Relaxed structures from a DFT study of F on O's site in amorphous InGaZnO4 of low density (5.53 g/cm³)

They can include metastable forms and reference structures, such as a clean host or a free molecule. Learned potentials proposed many of the starting structures, and made any amorphous part.

A periodic cell (FGa24In24O95Zn24, charge +1), relaxed in r2SCAN:
168
Lattice="13.2654 0 0 0 13.2654 0 0 0 13.2654" pbc="T T T"
In 7.633 1.762 0.111
O 11.39 3.081 0.236
Ga 2.804 1.749 0.292
Zn 10.394 9.563 0.656
Zn 13.152 2.289 0.755
O 6.71 8.686 0.776
O 5.559 4.204 0.988
O 3.596 8.736 1.021
O 8.717 10.776 1.032
O 6.279 0.458 1.071
O 8.025 5.746 1.194
Zn 10.034 5.98 1.25
O 4.185 11.989 1.253
In 10.034 12.453 1.334
O 1.926 0.466 1.362
In 5.135 10.04 1.386
Ga 2.343 11.917 1.447
Zn 3.723 4.712 1.567
O 3.193 2.887 1.676
O 9.44 7.848 1.74
Ga 7.593 7.444 1.763
O 12.132 12.579 1.773
O 8.192 2.795 1.86
Zn 10.238 3.045 1.883
Ga 7.154 4.303 1.874
O 11.252 9.846 2.349
Ga 5.418 13.026 2.521
O 10.222 1.252 2.611
O 10.719 4.774 2.587
O 0.154 2.194 2.701
Zn 3.401 7.882 2.71
O 1.422 11.048 2.743
O 4.026 6.057 2.876
Zn 8.073 10.728 2.884
Zn 12.697 10.943 2.997
O 6.155 11.19 2.974
In 2.32 1.674 3.11
Ga 10.222 8.633 3.228
In 12.085 0.734 3.4
O 6.643 7.389 3.352
O 9.195 12.244 3.372
O 3.9 9.839 3.511
O 3.905 0.321 3.557
O 6.71 4.571 3.681
In 8.47 0.939 3.85
Ga 5.516 6.029 3.92
O 6.442 0.517 4.02
O 11.271 7.389 4.082
O 2.083 8.022 4.078
O 8.793 9.386 4.088
Ga 1.97 9.916 4.144
Ga 11.041 5.551 4.18
Zn 0.034 3.207 4.534
Ga 5.234 10.561 4.532
O 0.031 9.77 4.583
O 12.206 12.304 4.554
O 1.932 2.88 4.685
O 8.988 2.708 4.933
Ga 8.056 4.289 4.927
Zn 7.442 8.295 4.878
O 9.377 5.612 5.029
Zn 10.266 11.815 4.98
Ga 4.913 0.371 5.125
O 12.469 4.862 5.144
O 11.942 1.939 5.184
O 4.784 6.257 5.584
O 5.967 9.342 5.647
In 2.806 6.995 5.673
In 12.112 8.46 5.658
O 2.063 10.949 5.721
O 4.882 11.903 5.781
O 9.447 0.198 5.882
Ga 10.351 1.882 6.006
O 10.962 10.362 6.031
In 13.218 11.291 6.102
O 4.428 1.753 6.183
In 2.98 3.359 6.397
O 2.021 5.213 6.438
O 7.22 4.508 6.513
O 0.338 7.271 6.451
Ga 0.188 5.471 6.596
O 7.652 7.356 6.585
Ga 9.243 6.479 6.696
Zn 5.86 5.721 7.125
O 10.62 7.67 7.074
In 3.566 10.755 7.118
O 2.962 8.477 7.183
O 7.168 1.787 7.547
O 1.478 2.401 7.482
Zn 8.554 0.388 7.623
Ga 5.439 2.297 7.631
In 6.452 8.824 7.617
O 4.651 4.011 7.694
In 10.106 9.577 7.725
O 13.015 9.79 7.72
O 9.952 2.149 7.803
O 9.681 5.11 7.833
Zn 1.042 8.436 7.84
O 12.963 12.436 7.901
In 8.295 3.522 8
O 8.13 9.978 7.985
O 2.755 12.324 8.214
In 1.169 0.535 8.339
O 12.924 4.822 8.257
O 5.627 7.082 8.608
O 4.842 9.87 8.58
Ga 0.659 3.385 8.853
In 3.63 7.748 9.079
Ga 12.632 11.007 9.078
O 4.867 1.606 9.222
In 11.045 5.462 9.302
O 7.933 12.863 9.252
O 12.983 1.87 9.448
O 10.832 10.629 9.355
Zn 11.047 2.135 9.455
O 7.037 4.215 9.494
O 1.585 7.765 9.51
Zn 5.006 4.378 9.61
Zn 7.963 10.891 9.601
Zn 6.257 0.455 9.763
F 3.48 5.753 9.894
Ga 3.164 12.359 10.003
O 2.016 3.289 10.075
O 2.035 0.501 10.318
O 11.568 7.283 10.263
O 11.056 3.815 10.518
O 4.957 12.335 10.497
Zn 3.558 1.998 10.562
O 9.142 6.112 10.577
Zn 6.241 7.434 10.583
O 6.969 9.258 10.631
O 10.158 0.946 10.657
In 5.032 10.194 10.743
O 2.921 10.659 10.71
O 13.238 10.971 10.807
In 0.251 7.206 10.943
Ga 7.875 4.888 10.999
O 4.369 8.176 11.049
Zn 0.669 1.641 11.204
Zn 10.527 10.553 11.227
Ga 8.723 13.223 11.156
O 8.684 11.371 11.331
O 4.385 3.746 11.37
O 7.019 0.636 11.639
O 0.317 5.289 11.604
O 6.4 5.892 11.633
Ga 10.217 7.19 11.616
In 2.248 4.488 11.729
Ga 1.434 10.234 11.659
Zn 11.828 4.526 12.214
O 1.292 8.486 12.231
O 9.719 8.868 12.16
O 3.91 1.083 12.314
Zn 10.851 1.61 12.324
O 7.452 3.574 12.28
O 12.712 0.906 12.525
Ga 5.707 4.372 12.468
In 7.742 9.893 12.606
In 5.324 12.873 12.645
In 3.189 7.631 12.663
O 5.772 10.812 12.692
O 1.426 2.727 12.753
O 10.995 6.165 12.898
O 11.117 11.193 12.917
O 9.325 0.52 13.115
O 1.461 11.355 13.146
In 12.865 12.218 13.057
O 3.119 5.67 13.174

A periodic cell (FGa24In24O95Zn24, charge +1), relaxed in HSE06:
168
Lattice="13.2654 0 0 0 13.2654 0 0 0 13.2654" pbc="T T T"
In 7.623 1.765 0.108
O 11.397 3.077 0.247
Ga 2.807 1.742 0.301
Zn 10.401 9.573 0.649
Zn 13.152 2.287 0.762
O 6.73 8.725 0.79
O 5.556 4.229 0.977
O 3.626 8.714 1.011
O 8.729 10.791 1.024
O 6.259 0.47 1.062
O 8.015 5.771 1.18
Zn 10.03 5.992 1.256
O 4.177 11.977 1.252
In 10.019 12.463 1.342
O 1.941 0.461 1.375
In 5.131 10.046 1.373
Ga 2.337 11.911 1.45
Zn 3.721 4.721 1.56
O 3.186 2.889 1.678
O 9.441 7.855 1.744
O 8.194 2.83 1.807
Ga 7.597 7.462 1.76
O 12.1 12.586 1.782
Zn 10.227 3.048 1.888
Ga 7.154 4.324 1.854
O 11.275 9.826 2.34
Ga 5.423 13.025 2.516
O 10.201 1.258 2.645
O 10.709 4.784 2.596
O 0.153 2.16 2.71
Zn 3.397 7.875 2.705
O 1.425 11.036 2.745
O 4.03 6.052 2.883
Zn 8.074 10.729 2.877
Zn 12.7 10.932 3.008
O 6.148 11.191 2.964
In 2.329 1.675 3.108
Ga 10.234 8.634 3.223
O 6.65 7.387 3.345
In 12.065 0.729 3.413
O 9.201 12.239 3.379
O 3.922 0.337 3.547
O 3.9 9.834 3.506
O 6.731 4.583 3.669
In 8.478 0.908 3.901
Ga 5.525 6.03 3.911
O 6.453 0.506 4.02
O 11.266 7.397 4.103
O 2.097 8.017 4.092
O 8.801 9.384 4.071
Ga 1.973 9.906 4.148
Ga 11.054 5.558 4.181
Zn 0.033 3.188 4.527
Ga 5.228 10.562 4.52
O 0.034 9.763 4.599
O 12.22 12.301 4.559
O 1.93 2.836 4.699
O 8.972 2.699 4.943
Ga 8.066 4.293 4.921
Zn 7.447 8.303 4.87
Zn 10.281 11.815 4.991
Ga 4.918 0.37 5.116
O 12.483 4.854 5.128
O 9.403 5.592 5.052
O 11.928 1.932 5.188
O 4.796 6.27 5.571
O 5.982 9.363 5.638
In 2.824 6.985 5.67
In 12.111 8.464 5.675
O 2.073 10.935 5.724
O 4.869 11.902 5.765
O 9.447 0.202 5.892
Ga 10.344 1.891 6.013
O 10.962 10.357 6.041
In 13.236 11.284 6.098
O 4.43 1.741 6.182
In 2.976 3.345 6.394
O 2.025 5.202 6.394
O 7.239 4.533 6.506
O 0.312 7.255 6.461
Ga 0.196 5.459 6.582
O 7.666 7.375 6.581
Ga 9.244 6.483 6.702
Zn 5.857 5.727 7.116
O 10.605 7.691 7.074
In 3.569 10.768 7.118
O 2.969 8.449 7.183
O 7.168 1.813 7.539
O 1.508 2.387 7.508
Zn 8.543 0.415 7.636
Ga 5.436 2.295 7.622
In 6.443 8.835 7.598
O 4.65 4.003 7.667
In 10.078 9.583 7.714
O 13.046 9.79 7.701
O 9.942 2.17 7.803
Zn 1.046 8.409 7.837
O 9.674 5.131 7.86
O 12.987 12.422 7.889
In 8.289 3.543 7.991
O 8.115 9.971 7.999
O 12.93 4.801 8.238
O 2.756 12.32 8.221
In 1.171 0.524 8.341
O 5.632 7.112 8.594
O 4.836 9.885 8.57
Ga 0.653 3.368 8.854
In 3.629 7.742 9.071
Ga 12.636 10.987 9.056
O 4.881 1.642 9.233
In 11.055 5.448 9.307
O 10.842 10.603 9.337
O 7.922 12.873 9.258
O 12.984 1.846 9.431
Zn 11.047 2.13 9.46
O 7.036 4.22 9.485
O 1.59 7.754 9.516
Zn 5 4.351 9.6
Zn 7.938 10.902 9.604
Zn 6.248 0.465 9.785
F 3.5 5.74 9.824
Ga 3.163 12.355 10.006
O 1.98 3.287 10.107
O 2.042 0.501 10.308
O 11.581 7.251 10.275
O 11.121 3.816 10.514
O 4.953 12.334 10.498
Zn 3.547 1.999 10.568
O 9.157 6.079 10.603
Zn 6.224 7.444 10.572
O 10.132 0.97 10.67
O 6.948 9.277 10.65
In 5.019 10.195 10.745
O 2.923 10.678 10.749
O 13.241 10.951 10.78
In 0.26 7.206 10.944
Ga 7.856 4.89 10.996
O 4.348 8.18 11.038
Zn 0.667 1.63 11.2
Zn 10.53 10.542 11.216
Ga 8.719 13.222 11.159
O 8.693 11.374 11.325
O 4.362 3.757 11.373
O 6.389 5.896 11.619
Ga 10.22 7.183 11.619
O 7.019 0.624 11.654
O 0.335 5.318 11.65
Ga 1.419 10.243 11.664
In 2.229 4.474 11.757
Zn 11.833 4.539 12.232
O 1.294 8.491 12.223
O 9.716 8.862 12.152
O 3.905 1.075 12.322
Zn 10.852 1.601 12.34
O 7.421 3.564 12.259
O 12.714 0.893 12.526
Ga 5.693 4.38 12.457
In 7.744 9.913 12.605
In 5.319 12.873 12.646
In 3.178 7.638 12.656
O 5.769 10.823 12.688
O 1.428 2.713 12.766
O 10.995 6.174 12.908
O 11.124 11.195 12.905
O 9.317 0.526 13.132
In 12.849 12.223 13.088
O 3.11 5.684 13.16
O 1.428 11.353 13.16

A periodic cell (FGa24In24O95Zn24, charge -1), relaxed in r2SCAN:
168
Lattice="13.2654 0 0 0 13.2654 0 0 0 13.2654" pbc="T T T"
In 7.526 1.806 0.102
Ga 2.822 1.758 0.35
O 11.359 3.111 0.267
Zn 10.528 9.615 0.559
Zn 13.153 2.354 0.751
O 6.754 8.694 0.811
O 5.616 3.981 1.041
O 3.641 8.577 0.972
O 8.773 10.778 1.007
O 6.284 0.408 1.086
O 8.013 5.717 1.239
O 4.163 11.943 1.243
Zn 10.029 5.964 1.254
In 10.031 12.5 1.283
O 1.916 0.461 1.392
In 5.092 9.969 1.368
Ga 2.31 11.909 1.376
Zn 3.838 4.604 1.682
O 9.447 7.817 1.744
O 12.143 12.602 1.714
O 3.221 2.825 1.788
Ga 7.609 7.431 1.79
O 8.186 2.724 1.934
Zn 10.223 3.048 1.89
Ga 7.173 4.257 1.915
O 11.312 9.816 2.276
Ga 5.406 12.974 2.523
O 10.245 1.251 2.592
O 10.708 4.77 2.614
O 0.155 2.218 2.704
Zn 3.376 7.799 2.668
O 1.433 10.993 2.675
Zn 8.079 10.74 2.833
O 4.061 5.999 2.939
Zn 12.721 10.948 2.925
O 6.148 11.156 2.96
In 2.3 1.607 3.163
Ga 10.253 8.645 3.175
O 9.183 12.271 3.337
In 12.098 0.733 3.364
O 6.682 7.389 3.394
O 3.91 9.801 3.491
O 3.896 0.252 3.573
O 6.735 4.572 3.728
In 8.448 0.985 3.768
O 6.439 0.491 4.013
Ga 5.553 6.045 3.979
O 11.292 7.408 4.07
O 2.102 7.989 4.076
O 8.841 9.42 4.053
Ga 1.99 9.892 4.1
Ga 11.059 5.572 4.187
Zn 0.023 3.204 4.542
O 0.05 9.762 4.547
Ga 5.232 10.533 4.526
O 12.211 12.283 4.481
O 1.91 2.82 4.733
O 8.992 2.702 4.928
Zn 7.514 8.331 4.891
Zn 10.262 11.824 4.946
Ga 8.091 4.299 4.961
Ga 4.921 0.33 5.126
O 12.502 4.886 5.134
O 9.418 5.615 5.068
O 11.929 1.928 5.166
O 4.803 6.291 5.631
O 5.996 9.33 5.636
In 2.818 7.031 5.723
In 12.132 8.477 5.653
O 2.099 10.957 5.657
O 4.888 11.868 5.791
O 9.442 0.175 5.884
Ga 10.342 1.847 5.999
O 10.981 10.378 6.01
In 13.258 11.309 6.039
O 4.436 1.724 6.168
In 2.999 3.356 6.406
O 2.033 5.217 6.417
O 0.338 7.294 6.509
O 7.285 4.577 6.554
Ga 0.203 5.486 6.606
O 7.715 7.409 6.603
Ga 9.274 6.484 6.739
O 10.645 7.705 7.064
In 3.534 10.726 7.134
Zn 5.864 5.719 7.168
O 2.927 8.491 7.242
O 7.203 1.822 7.479
O 1.542 2.403 7.532
Zn 8.525 0.374 7.617
Ga 5.461 2.254 7.614
In 6.448 8.837 7.625
O 4.693 3.977 7.664
In 10.104 9.607 7.705
O 13.088 9.897 7.723
O 12.896 12.56 7.722
O 9.962 2.144 7.795
O 9.727 5.121 7.874
In 8.328 3.535 8.033
Zn 0.962 8.427 7.985
O 8.132 10.002 7.979
O 12.924 4.782 8.232
O 2.661 12.251 8.245
In 1.152 0.528 8.364
O 5.629 7.1 8.602
O 4.863 9.915 8.581
Ga 0.669 3.38 8.865
Ga 12.612 11.189 8.993
In 3.596 7.714 9.133
O 4.872 1.549 9.185
O 7.885 12.849 9.239
O 10.864 10.655 9.324
O 12.987 1.849 9.422
Zn 11.063 2.09 9.44
In 11.092 5.413 9.363
O 7.075 4.215 9.521
Zn 5.075 4.326 9.598
O 1.565 7.749 9.61
Zn 7.92 10.881 9.617
Zn 6.196 0.364 9.79
F 3.512 5.666 9.76
Ga 3.047 12.281 10.049
O 1.939 3.274 10.169
O 2.105 0.563 10.315
O 11.627 7.179 10.297
O 4.854 12.285 10.542
O 10.122 0.943 10.645
Zn 3.6 1.972 10.584
O 11.086 3.744 10.555
Zn 6.229 7.442 10.598
O 6.97 9.274 10.635
O 0.114 11.614 10.59
O 9.138 6.068 10.66
O 2.808 10.566 10.719
In 4.971 10.148 10.778
Ga 7.834 4.873 11.092
O 4.385 8.145 11.054
Zn 0.733 1.727 11.204
In 0.308 7.277 11.223
Zn 10.558 10.533 11.191
Ga 8.703 13.222 11.195
O 4.419 3.67 11.291
O 8.694 11.369 11.323
Ga 1.176 10.357 11.532
O 6.973 0.592 11.641
Ga 10.269 7.18 11.613
O 0.328 5.261 11.699
O 6.37 5.907 11.66
In 2.294 4.546 11.763
O 13.224 9.129 11.994
O 9.754 8.872 12.146
Zn 11.853 4.532 12.243
Zn 10.814 1.694 12.285
O 3.922 1.081 12.378
O 7.386 3.607 12.352
O 12.707 1.041 12.493
Ga 5.462 4.546 12.56
In 2.99 7.486 12.608
In 7.765 9.882 12.61
O 5.776 10.777 12.704
In 5.294 12.829 12.669
O 1.48 2.782 12.836
O 11.089 11.324 12.842
O 11.011 6.165 12.932
In 12.85 12.333 12.95
O 9.273 0.592 13.105
O 3.678 5.439 13.114
O 1.447 11.466 13.052

A periodic cell (FGa24In24O95Zn24, charge -1), relaxed in HSE06:
168
Lattice="13.2654 0 0 0 13.2654 0 0 0 13.2654" pbc="T T T"
In 7.524 1.807 0.099
O 11.364 3.103 0.278
Ga 2.821 1.745 0.36
Zn 10.534 9.621 0.552
Zn 13.15 2.348 0.76
O 6.771 8.729 0.819
O 5.61 4.013 1.038
O 3.668 8.562 0.967
O 8.781 10.789 0.998
O 6.259 0.425 1.074
O 8 5.738 1.225
O 4.157 11.931 1.24
Zn 10.02 5.972 1.265
In 5.09 9.973 1.35
In 10.019 12.501 1.289
O 1.929 0.451 1.41
Ga 2.308 11.9 1.383
Zn 3.831 4.607 1.682
O 12.112 12.607 1.724
O 3.213 2.821 1.79
Ga 7.607 7.446 1.782
O 9.442 7.821 1.752
O 8.189 2.753 1.888
Zn 10.212 3.046 1.896
Ga 7.173 4.273 1.895
O 11.327 9.797 2.27
Ga 5.412 12.973 2.515
O 10.226 1.253 2.626
O 10.698 4.776 2.624
O 0.153 2.181 2.717
Zn 3.376 7.791 2.664
O 1.436 10.983 2.681
Zn 8.08 10.736 2.826
Zn 12.723 10.934 2.937
O 6.143 11.159 2.946
O 4.059 5.992 2.952
In 2.309 1.606 3.164
Ga 10.26 8.643 3.171
O 9.192 12.261 3.342
In 12.077 0.725 3.378
O 6.683 7.388 3.383
O 3.911 9.8 3.49
O 3.915 0.269 3.562
O 6.756 4.586 3.717
In 8.463 0.949 3.824
O 6.452 0.482 4.011
Ga 5.561 6.043 3.968
O 8.847 9.416 4.039
O 11.287 7.413 4.087
O 2.119 7.988 4.091
Ga 1.997 9.884 4.106
Ga 11.072 5.575 4.188
Zn 0.023 3.184 4.538
Ga 5.23 10.536 4.512
O 12.224 12.28 4.488
O 0.054 9.755 4.564
O 1.91 2.779 4.749
O 8.979 2.695 4.936
Zn 7.515 8.333 4.881
Ga 8.1 4.303 4.957
Zn 10.277 11.819 4.956
Ga 4.93 0.331 5.115
O 12.518 4.879 5.118
O 9.445 5.595 5.09
O 11.917 1.921 5.171
O 4.819 6.306 5.618
O 6.014 9.354 5.626
In 2.843 7.027 5.721
In 12.13 8.478 5.663
O 2.108 10.941 5.666
O 4.879 11.87 5.772
O 9.438 0.183 5.885
Ga 10.334 1.859 6.006
O 10.98 10.367 6.02
In 0.01 11.3 6.037
O 4.44 1.713 6.165
In 2.996 3.348 6.404
O 2.043 5.213 6.376
O 7.3 4.593 6.548
O 0.318 7.284 6.51
Ga 0.217 5.479 6.59
O 7.726 7.421 6.596
Ga 9.277 6.49 6.743
O 10.637 7.719 7.067
In 3.543 10.741 7.134
Zn 5.867 5.729 7.16
O 2.946 8.473 7.243
O 7.202 1.845 7.477
Zn 8.512 0.399 7.624
Ga 5.458 2.255 7.605
O 1.572 2.399 7.557
O 4.693 3.971 7.636
In 6.444 8.85 7.605
In 10.098 9.609 7.705
O 13.111 9.899 7.711
O 12.926 12.548 7.71
O 9.95 2.164 7.795
O 9.717 5.141 7.9
In 8.321 3.556 8.029
Zn 0.971 8.413 7.968
O 8.136 9.982 7.994
O 12.932 4.77 8.21
O 2.67 12.255 8.246
In 1.159 0.525 8.36
O 5.633 7.131 8.585
O 4.88 9.952 8.56
Ga 0.659 3.368 8.866
Ga 12.626 11.179 8.979
In 3.587 7.697 9.13
O 4.89 1.592 9.2
O 7.873 12.854 9.239
O 10.884 10.637 9.314
O 12.984 1.829 9.397
Zn 11.06 2.091 9.446
In 11.106 5.409 9.359
O 7.071 4.216 9.515
Zn 5.067 4.291 9.591
O 1.562 7.737 9.599
Zn 7.902 10.889 9.615
F 3.524 5.652 9.686
Zn 6.189 0.377 9.807
Ga 3.045 12.282 10.049
O 1.89 3.282 10.203
O 2.107 0.565 10.301
O 11.633 7.149 10.314
O 11.153 3.754 10.544
O 4.85 12.289 10.542
Zn 3.586 1.972 10.594
Zn 6.217 7.452 10.584
O 0.126 11.608 10.568
O 10.088 0.98 10.658
O 9.136 6.042 10.684
O 6.958 9.294 10.651
O 2.811 10.587 10.749
In 4.965 10.155 10.766
O 4.38 8.16 11.027
Ga 7.808 4.873 11.094
Zn 0.721 1.714 11.198
In 0.324 7.284 11.225
Zn 10.564 10.519 11.185
Ga 8.699 13.22 11.198
O 4.388 3.677 11.294
O 8.706 11.372 11.314
Ga 1.166 10.368 11.534
O 6.348 5.908 11.648
Ga 10.264 7.169 11.615
O 6.975 0.581 11.655
In 2.264 4.529 11.804
O 0.339 5.295 11.775
O 13.223 9.131 11.976
O 9.749 8.866 12.14
Zn 10.815 1.681 12.304
O 7.35 3.594 12.336
Zn 11.852 4.546 12.261
O 3.91 1.064 12.384
O 12.705 1.022 12.495
Ga 5.438 4.552 12.555
In 2.987 7.494 12.601
In 7.766 9.9 12.604
O 5.772 10.788 12.695
In 5.289 12.828 12.668
O 11.094 11.326 12.836
O 1.477 2.761 12.851
O 10.995 6.166 12.942
In 12.838 12.331 12.981
O 9.267 0.588 13.12
O 3.656 5.434 13.113
O 1.417 11.46 13.072
